Relaxed structures from a DFT study of gaseous HfI(NMe2); name: (dimethylamido)iodohafnium

They can include metastable forms and fragments. An ion may have rearranged or come apart. Learned potentials proposed many of the starting structures.

The neutral form of HfI(NMe2) (2 C, 6 H, 1 Hf, 1 I and 1 N atoms, singlet), relaxed in ωB97X-D3(BJ):
11
pbc="F F F"
Hf 1.024 1.3 -1.339
I 3.545 1.702 -2.11
C 0.428 -0.992 0.804
N 0.064 0.084 -0.092
C -1.368 0.371 -0.092
H 1.505 -1.165 0.761
H -0.081 -1.925 0.529
H 0.159 -0.752 1.841
H -1.715 0.681 0.901
H -1.61 1.194 -0.784
H -1.951 -0.498 -0.419

The cation of HfI(NMe2) (2 C, 6 H, 1 Hf, 1 I and 1 N atoms, charge +1, doublet), relaxed in ωB97X-D3(BJ):
11
pbc="F F F"
Hf 1.122 1.291 -1.359
I 3.641 0.735 -1.203
C 0.374 -0.92 0.764
N 0.081 0.167 -0.174
C -1.354 0.504 -0.239
H 1.443 -1.127 0.772
H -0.162 -1.825 0.465
H 0.059 -0.638 1.772
H -1.719 0.834 0.737
H -1.548 1.332 -0.949
H -1.937 -0.353 -0.587

The anion of HfI(NMe2) (2 C, 6 H, 1 Hf, 1 I and 1 N atoms, charge -1, doublet), relaxed in ωB97X-D3(BJ):
11
pbc="F F F"
Hf 1.257 1.192 -1.284
I 3.673 2.02 -2.399
C 0.355 -1.018 0.838
N 0.042 0.055 -0.064
C -1.37 0.359 -0.083
H 1.431 -1.218 0.826
H -0.164 -1.954 0.564
H 0.068 -0.783 1.879
H -1.741 0.668 0.91
H -1.576 1.183 -0.778
H -1.975 -0.505 -0.409
